Relaxed structures from a DFT study of Au on Si's site at the 30° Shockley partial in Si (Fd-3m)

They can include metastable forms and reference structures, such as a clean host or a free molecule. Learned potentials proposed many of the starting structures, and made any amorphous part.

The defect in the perfect supercell (AuSi575, charge -1), relaxed in r2SCAN:
576
Lattice="20.0042 -18.8602 0 20.0042 18.8602 0 0 0 15.3993" pbc="T T T"
Si 22.221 -15.724 0
Si 22.223 -13.366 0.003
Si 17.779 -12.578 -0.001
Si 24.445 -12.578 0.008
Si 17.781 -10.22 0.002
Si 24.446 -10.221 0.012
Si 13.337 -9.432 -0.002
Si 20.003 -9.433 0.005
Si 26.665 -9.431 0.017
Si 13.337 -7.074 0
Si 20 -7.075 0.006
Si 26.601 -7.076 0.048
Si 15.558 -6.288 0.003
Si 22.221 -6.289 0.01
Si 8.89 -3.929 -0.001
Si 15.558 -3.93 0.003
Si 22.223 -3.931 0.005
Si 28.877 -3.932 0.003
Si 11.113 -3.143 0.001
Si 17.781 -3.146 0.004
Si 24.445 -3.145 0.004
Si 11.113 -0.785 0.003
Si 17.782 -0.789 0.004
Si 24.447 -0.787 0.001
Si 6.665 -0.001 0.001
Si 13.336 0.001 0.005
Si 20.004 -0.003 0.003
Si 6.666 2.356 0.004
Si 13.336 2.359 0.007
Si 20.005 2.355 0.002
Si 8.888 3.141 0.007
Si 15.562 3.138 0.006
Si 22.227 3.142 -0.001
Si 8.889 5.497 0.011
Si 15.563 5.493 0.009
Si 22.228 5.499 -0.001
Si 11.11 6.282 0.015
Si 17.785 6.282 0.003
Si 11.117 8.635 0.023
Si 17.786 8.639 0.001
Si 28.793 -6.286 0.075
Si 13.37 9.326 0.064
Si 18.887 -15.725 1.92
Si 18.89 -13.366 1.924
Si 25.559 -13.362 1.932
Si 14.446 -12.578 1.92
Si 21.112 -12.579 1.928
Si 14.447 -10.22 1.923
Si 21.113 -10.221 1.932
Si 27.781 -10.218 1.94
Si 10.004 -9.431 1.921
Si 16.669 -9.433 1.927
Si 23.333 -9.433 1.937
Si 10.005 -7.073 1.921
Si 16.668 -7.075 1.929
Si 29.993 -7.079 1.945
Si 12.226 -6.287 1.924
Si 18.89 -6.29 1.932
Si 32.232 -6.34 1.871
Si 32.219 -3.973 1.857
Si 5.555 -3.928 1.92
Si 12.224 -3.929 1.926
Si 18.891 -3.932 1.93
Si 25.553 -3.93 1.932
Si 34.436 -3.169 1.889
Si 7.778 -3.143 1.924
Si 14.446 -3.144 1.928
Si 21.113 -3.146 1.93
Si 27.776 -3.141 1.926
Si 1.104 -0.792 1.916
Si 7.778 -0.786 1.926
Si 14.447 -0.786 1.93
Si 21.114 -0.789 1.928
Si 27.779 -0.785 1.924
Si 34.442 -0.808 1.901
Si 3.328 -0.004 1.921
Si 10.001 -0.001 1.929
Si 16.671 -0.004 1.93
Si 23.337 -0.002 1.926
Si 30.005 -0.009 1.903
Si 36.664 -0.014 1.909
Si 36.669 2.345 1.915
Si 3.331 2.354 1.925
Si 10.001 2.356 1.932
Si 16.671 2.353 1.932
Si 23.338 2.356 1.924
Si 30.004 2.35 1.913
Si 5.553 3.141 1.929
Si 12.224 3.14 1.935
Si 18.894 3.14 1.928
Si 25.56 3.143 1.922
Si 32.227 3.135 1.912
Si 12.226 5.495 1.94
Si 18.895 5.497 1.928
Si 25.561 5.5 1.921
Si 32.228 5.494 1.917
Si 7.778 6.285 1.936
Si 21.117 6.285 1.924
Si 27.784 6.287 1.919
Si 21.119 8.642 1.923
Si 27.785 8.645 1.92
Si 10 9.424 1.944
Si 16.674 9.418 1.929
Si 23.34 9.43 1.921
Si 16.661 11.777 1.899
Si 23.342 11.787 1.919
Si 18.887 12.563 1.914
Si 25.563 12.575 1.92
Si 18.875 14.921 1.902
Si 21.101 15.71 1.912
Si 23.307 -7.075 1.951
Si 25.516 -6.287 1.965
Si 14.463 6.239 1.958
Si 14.473 8.578 1.976
Si 20.001 -16.508 3.845
Si 22.224 -15.72 3.85
Si 15.557 -13.366 3.845
Si 17.779 -12.579 3.849
Si 11.114 -10.218 3.845
Si 13.336 -9.432 3.848
Si 13.335 -7.074 3.85
Si 8.895 -6.286 3.846
Si 8.891 -3.928 3.848
Si 28.893 -3.935 3.845
Si 35.552 -3.941 3.821
Si 31.123 -3.169 3.799
Si 4.44 -3.144 3.843
Si 4.443 -0.787 3.846
Si 31.116 -0.806 3.823
Si 37.779 -0.795 3.836
Si 26.67 0.001 3.849
Si 33.337 -0.013 3.829
Si 33.337 2.346 3.837
Si 26.671 2.358 3.847
Si 22.226 3.142 3.849
Si 28.895 3.141 3.838
Si 35.56 3.135 3.841
Si 22.229 5.499 3.848
Si 28.895 5.499 3.842
Si 24.45 6.287 3.845
Si 31.118 6.284 3.842
Si 24.453 8.644 3.845
Si 20.009 9.427 3.849
Si 26.674 9.434 3.843
Si 13.325 11.779 3.834
Si 20.005 11.785 3.839
Si 26.679 11.79 3.842
Si 15.551 12.561 3.826
Si 22.228 12.572 3.842
Si 22.221 14.929 3.838
Si 17.771 15.707 3.832
Si 19.998 18.854 3.842
Si 22.226 -13.362 3.853
Si 24.449 -12.575 3.857
Si 17.78 -10.221 3.852
Si 24.449 -10.217 3.861
Si 20.002 -9.434 3.857
Si 26.672 -9.431 3.866
Si 19.992 -7.076 3.864
Si 26.669 -7.074 3.868
Si 15.557 -6.288 3.853
Si 22.209 -6.289 3.873
Si 28.896 -6.293 3.875
Si 15.556 -3.93 3.854
Si 22.223 -3.931 3.857
Si 11.113 -3.143 3.851
Si 17.779 -3.147 3.854
Si 24.446 -3.144 3.856
Si 11.113 -0.786 3.854
Si 17.78 -0.79 3.855
Si 24.447 -0.786 3.852
Si 6.666 0 3.85
Si 13.335 -0.001 3.857
Si 20.003 -0.003 3.853
Si 6.667 2.357 3.854
Si 13.336 2.355 3.861
Si 20.004 2.354 3.852
Si 8.89 3.144 3.857
Si 15.566 3.123 3.868
Si 8.891 5.501 3.861
Si 15.57 5.472 3.877
Si 11.115 6.286 3.865
Si 17.785 6.28 3.855
Si 11.114 8.643 3.869
Si 17.787 8.639 3.852
Si 13.34 9.42 3.865
Si 32.225 -3.936 5.741
Si 18.891 -15.72 5.771
Si 18.893 -13.362 5.774
Si 25.564 -13.357 5.783
Si 14.446 -12.577 5.77
Si 21.116 -12.575 5.778
Si 14.447 -10.22 5.773
Si 21.117 -10.218 5.781
Si 27.788 -10.212 5.792
Si 10.003 -9.43 5.77
Si 16.669 -9.433 5.777
Si 23.34 -9.431 5.787
Si 10.003 -7.072 5.772
Si 16.663 -7.075 5.78
Si 23.342 -7.073 5.789
Si 30.01 -7.069 5.806
Si 12.225 -6.287 5.775
Si 18.883 -6.29 5.785
Si 25.568 -6.289 5.796
Si 32.237 -6.294 5.775
Si 5.556 -3.927 5.768
Si 12.223 -3.929 5.777
Si 18.889 -3.933 5.78
Si 25.562 -3.931 5.778
Si 34.449 -3.152 5.751
Si 7.779 -3.141 5.772
Si 14.446 -3.144 5.779
Si 21.111 -3.145 5.779
Si 27.787 -3.148 5.774
Si 1.109 -0.788 5.767
Si 7.779 -0.784 5.775
Si 14.446 -0.786 5.782
Si 21.113 -0.788 5.778
Si 27.784 -0.79 5.77
Si 34.448 -0.794 5.757
Si 3.332 0 5.772
Si 10.002 0.003 5.779
Si 16.672 -0.01 5.784
Si 23.335 0 5.775
Si 30.009 -0.009 5.751
Si 36.671 -0.006 5.762
Si 16.675 2.344 5.79
Si 3.334 2.358 5.775
Si 10.003 2.361 5.783
Si 23.337 2.357 5.773
Si 30.005 2.352 5.759
Si 36.672 2.352 5.766
Si 5.557 3.145 5.779
Si 12.226 3.147 5.785
Si 18.895 3.138 5.778
Si 25.559 3.146 5.77
Si 32.228 3.138 5.762
Si 12.226 5.505 5.791
Si 18.898 5.496 5.777
Si 25.561 5.503 5.77
Si 32.228 5.496 5.767
Si 7.782 6.29 5.787
Si 14.451 6.286 5.788
Si 21.119 6.284 5.774
Si 27.782 6.294 5.763
Si 14.447 8.646 5.795
Si 21.122 8.642 5.771
Si 27.784 8.649 5.767
Si 10.008 9.433 5.798
Si 16.672 9.428 5.775
Si 23.344 9.43 5.77
Si 16.668 11.786 5.755
Si 23.353 11.788 5.76
Si 18.894 12.57 5.762
Si 25.571 12.575 5.766
Si 18.89 14.928 5.758
Si 21.112 15.715 5.764
Si 20.005 -16.503 7.696
Si 22.228 -15.716 7.7
Si 15.559 -13.362 7.695
Si 22.231 -13.358 7.703
Si 17.781 -12.576 7.699
Si 24.454 -12.57 7.708
Si 11.114 -10.217 7.695
Si 17.782 -10.218 7.702
Si 24.457 -10.212 7.712
Si 13.336 -9.432 7.698
Si 20.005 -9.432 7.706
Si 26.682 -9.425 7.72
Si 13.333 -7.074 7.701
Si 20.003 -7.075 7.706
Si 26.688 -7.067 7.725
Si 8.893 -6.286 7.697
Si 15.554 -6.288 7.704
Si 22.226 -6.289 7.71
Si 28.919 -6.285 7.748
Si 8.89 -3.928 7.698
Si 15.557 -3.931 7.704
Si 22.224 -3.931 7.702
Si 28.898 -3.928 7.702
Si 35.563 -3.93 7.679
Si 4.447 -3.141 7.694
Si 11.112 -3.141 7.702
Si 17.78 -3.149 7.706
Si 24.446 -3.144 7.699
Si 31.122 -3.144 7.671
Si 4.447 -0.783 7.697
Si 11.113 -0.783 7.705
Si 17.783 -0.794 7.707
Si 24.447 -0.786 7.697
Si 31.115 -0.785 7.68
Si 37.785 -0.788 7.688
Si -0.001 -0.001 7.692
Si 6.669 0.004 7.701
Si 13.335 0.004 7.707
Si 20.004 -0.003 7.703
Si 26.669 0.001 7.693
Si 33.34 -0.003 7.683
Si 6.671 2.362 7.704
Si 13.335 2.364 7.712
Si 20.006 2.354 7.702
Si 26.67 2.359 7.692
Si 33.339 2.355 7.687
Si 15.56 3.143 7.708
Si 22.228 3.142 7.699
Si 35.562 3.141 7.691
Si 8.893 3.151 7.708
Si 28.889 3.157 7.676
Si 8.896 5.509 7.713
Si 15.561 5.502 7.712
Si 22.23 5.5 7.699
Si 28.891 5.51 7.685
Si 11.118 6.298 7.718
Si 17.786 6.284 7.7
Si 24.451 6.288 7.696
Si 31.117 6.286 7.691
Si 17.788 8.64 7.697
Si 24.453 8.645 7.695
Si 11.119 8.657 7.728
Si 13.344 9.441 7.724
Si 20.011 9.429 7.694
Si 26.675 9.432 7.694
Si 13.338 11.8 7.716
Si 20.034 11.787 7.673
Si 26.675 11.789 7.695
Si 15.568 12.572 7.685
Si 22.248 12.574 7.682
Si 22.23 14.932 7.689
Si 17.782 15.715 7.684
Si 18.893 -15.717 9.621
Si 18.895 -13.36 9.624
Si 25.569 -13.352 9.634
Si 14.448 -12.575 9.62
Si 21.117 -12.573 9.628
Si 14.448 -10.217 9.623
Si 21.12 -10.216 9.631
Si 27.799 -10.201 9.647
Si 10.003 -9.431 9.621
Si 16.67 -9.432 9.626
Si 23.343 -9.429 9.636
Si 10.002 -7.073 9.623
Si 16.669 -7.075 9.627
Si 23.34 -7.071 9.634
Si 12.223 -6.287 9.626
Si 18.891 -6.291 9.63
Si 25.564 -6.285 9.643
Si 5.557 -3.927 9.62
Si 12.223 -3.929 9.626
Si 18.892 -3.934 9.629
Si 25.555 -3.928 9.624
Si 32.228 -3.916 9.601
Si 7.779 -3.14 9.624
Si 14.446 -3.144 9.628
Si 21.114 -3.146 9.628
Si 27.776 -3.14 9.621
Si 34.455 -3.142 9.605
Si 1.114 -0.783 9.618
Si 7.78 -0.782 9.626
Si 14.447 -0.786 9.63
Si 21.115 -0.788 9.627
Si 27.778 -0.781 9.616
Si 34.452 -0.786 9.608
Si 3.336 0.004 9.622
Si 10.003 0.006 9.63
Si 16.67 -0.003 9.629
Si 23.338 -0.001 9.624
Si 29.989 0.039 9.583
Si 36.674 0 9.613
Si 3.338 2.362 9.625
Si 10.005 2.365 9.634
Si 16.672 2.354 9.63
Si 23.339 2.356 9.623
Si 29.995 2.384 9.597
Si 36.675 2.357 9.617
Si 18.894 3.141 9.626
Si 25.561 3.144 9.62
Si 32.227 3.144 9.612
Si 5.56 3.15 9.629
Si 12.225 3.158 9.638
Si 12.227 5.52 9.648
Si 18.896 5.498 9.625
Si 25.562 5.501 9.62
Si 32.229 5.501 9.617
Si 7.788 6.3 9.64
Si 14.454 6.298 9.637
Si 21.118 6.286 9.623
Si 27.784 6.287 9.617
Si 21.12 8.643 9.62
Si 27.785 8.645 9.62
Si 16.682 9.429 9.621
Si 23.342 9.431 9.62
Si 16.74 11.785 9.574
Si 23.343 11.789 9.617
Si 18.942 12.574 9.592
Si 25.564 12.575 9.62
Si 18.899 14.932 9.609
Si 21.119 15.72 9.614
Si 30.023 -9.408 9.659
Si 30.041 -7.05 9.691
Si 32.277 -6.272 9.678
Si 14.452 8.659 9.654
Si 20.006 -16.501 11.546
Si 22.228 -15.714 11.55
Si 15.56 -13.36 11.545
Si 17.782 -12.575 11.549
Si 11.114 -10.218 11.546
Si 13.336 -9.432 11.548
Si 13.336 -7.074 11.55
Si 8.892 -6.286 11.547
Si 8.89 -3.928 11.549
Si 28.887 -3.916 11.544
Si 35.575 -3.93 11.525
Si 4.445 -3.141 11.545
Si 31.078 -3.051 11.47
Si 4.447 -0.782 11.547
Si 24.448 -0.787 11.549
Si 37.789 -0.784 11.538
Si 31.094 -0.72 11.5
Si 0.002 0.003 11.543
Si 26.67 0.001 11.545
Si 33.336 0.003 11.531
Si 26.67 2.358 11.544
Si 33.341 2.358 11.537
Si 22.227 3.142 11.548
Si 28.893 3.146 11.539
Si 35.563 3.143 11.541
Si 22.228 5.5 11.548
Si 28.894 5.502 11.543
Si 24.451 6.287 11.546
Si 31.118 6.285 11.543
Si 17.788 8.641 11.548
Si 24.451 8.644 11.545
Si 20.01 9.428 11.545
Si 26.674 9.431 11.545
Si 20.014 11.786 11.54
Si 26.674 11.788 11.545
Si 15.67 12.576 11.488
Si 22.233 12.573 11.543
Si 22.226 14.932 11.542
Si 17.786 15.721 11.533
Si 22.231 -13.356 11.553
Si 24.454 -12.567 11.558
Si 17.783 -10.218 11.551
Si 24.461 -10.209 11.562
Si 20.005 -9.432 11.555
Si 26.685 -9.417 11.572
Si 20.002 -7.075 11.555
Si 26.687 -7.058 11.569
Si 15.558 -6.288 11.552
Si 22.223 -6.288 11.557
Si 28.918 -6.273 11.625
Si 15.558 -3.931 11.553
Si 22.225 -3.931 11.553
Si 11.113 -3.142 11.551
Si 17.781 -3.146 11.553
Si 24.447 -3.144 11.551
Si 11.113 -0.784 11.553
Si 17.782 -0.789 11.553
Si 6.67 0.006 11.551
Si 13.335 0.002 11.555
Si 20.004 -0.003 11.552
Si 6.673 2.366 11.554
Si 13.336 2.36 11.557
Si 20.005 2.355 11.551
Si 15.562 3.14 11.554
Si 8.896 3.159 11.558
Si 8.904 5.521 11.565
Si 15.563 5.495 11.555
Si 11.124 6.332 11.574
Si 17.785 6.284 11.55
Si 11.136 8.703 11.597
Si 13.366 9.495 11.585
Si 13.485 11.861 11.575
Si 32.147 -3.909 13.319
Si 34.395 -3.177 13.424
Si 18.889 -15.721 13.47
Si 18.892 -13.363 13.474
Si 25.564 -13.356 13.483
Si 14.447 -12.577 13.47
Si 21.115 -12.575 13.477
Si 14.448 -10.219 13.473
Si 21.117 -10.218 13.48
Si 27.801 -10.202 13.498
Si 10.003 -9.431 13.471
Si 16.67 -9.433 13.476
Si 23.339 -9.43 13.484
Si 30.015 -9.367 13.524
Si 10.003 -7.073 13.472
Si 16.669 -7.075 13.477
Si 23.333 -7.072 13.482
Si 12.225 -6.287 13.475
Si 18.891 -6.289 13.479
Si 25.553 -6.286 13.489
Au 32.228 -6.29 13.475
Si 5.556 -3.928 13.47
Si 12.224 -3.93 13.476
Si 18.892 -3.932 13.478
Si 25.555 -3.929 13.478
Si 7.778 -3.142 13.473
Si 14.447 -3.144 13.477
Si 21.114 -3.146 13.478
Si 27.776 -3.141 13.473
Si 1.109 -0.789 13.468
Si 7.779 -0.784 13.475
Si 14.447 -0.786 13.479
Si 21.115 -0.788 13.477
Si 27.779 -0.784 13.47
Si 34.443 -0.81 13.45
Si 3.331 0 13.472
Si 10.002 0.003 13.478
Si 16.671 -0.004 13.478
Si 23.337 -0.001 13.475
Si 30.001 0.004 13.459
Si 36.663 -0.009 13.46
Si 3.334 2.357 13.475
Si 10.003 2.361 13.481
Si 16.672 2.353 13.479
Si 23.338 2.356 13.473
Si 30.002 2.359 13.466
Si 36.671 2.35 13.465
Si 5.556 3.146 13.478
Si 12.226 3.149 13.482
Si 18.894 3.14 13.476
Si 25.56 3.143 13.471
Si 32.227 3.139 13.464
Si 12.228 5.507 13.487
Si 18.895 5.498 13.476
Si 25.561 5.501 13.471
Si 32.228 5.497 13.468
Si 7.781 6.298 13.489
Si 14.456 6.281 13.48
Si 21.117 6.285 13.473
Si 27.783 6.288 13.469
Si 14.458 8.634 13.49
Si 21.119 8.643 13.472
Si 27.784 8.645 13.47
Si 16.679 9.424 13.474
Si 23.341 9.43 13.47
Si 16.684 11.781 13.461
Si 23.342 11.788 13.469
Si 18.902 12.567 13.468
Si 25.563 12.574 13.47
Si 18.888 14.925 13.461
Si 21.11 15.714 13.467
Si 29.955 -7.003 13.623
Si 31.111 -3.18 15.32
Si 19.997 -16.513 15.395
Si 15.557 -13.367 15.395
Si 11.114 -10.218 15.395
Si 8.892 -6.286 15.397
Si 35.515 -3.973 15.352
Si 4.442 -3.144 15.395
Si 4.443 -0.787 15.397
Si 31.109 -0.812 15.375
Si 37.77 -0.807 15.383
Si 26.67 0 15.397
Si 33.331 -0.02 15.375
Si 33.336 2.342 15.385
Si 26.67 2.357 15.396
Si 28.893 3.145 15.391
Si 35.558 3.134 15.39
Si 28.894 5.501 15.393
Si 24.45 6.287 15.396
Si 31.118 6.284 15.393
Si 24.451 8.644 15.395
Si 20.008 9.427 15.397
Si 26.674 9.431 15.395
Si 13.322 11.624 15.373
Si 20.011 11.785 15.393
Si 26.674 11.788 15.395
Si 15.511 12.52 15.369
Si 22.231 12.572 15.394
Si 22.224 14.929 15.391
Si 17.742 15.69 15.374
Si 19.99 18.847 15.391
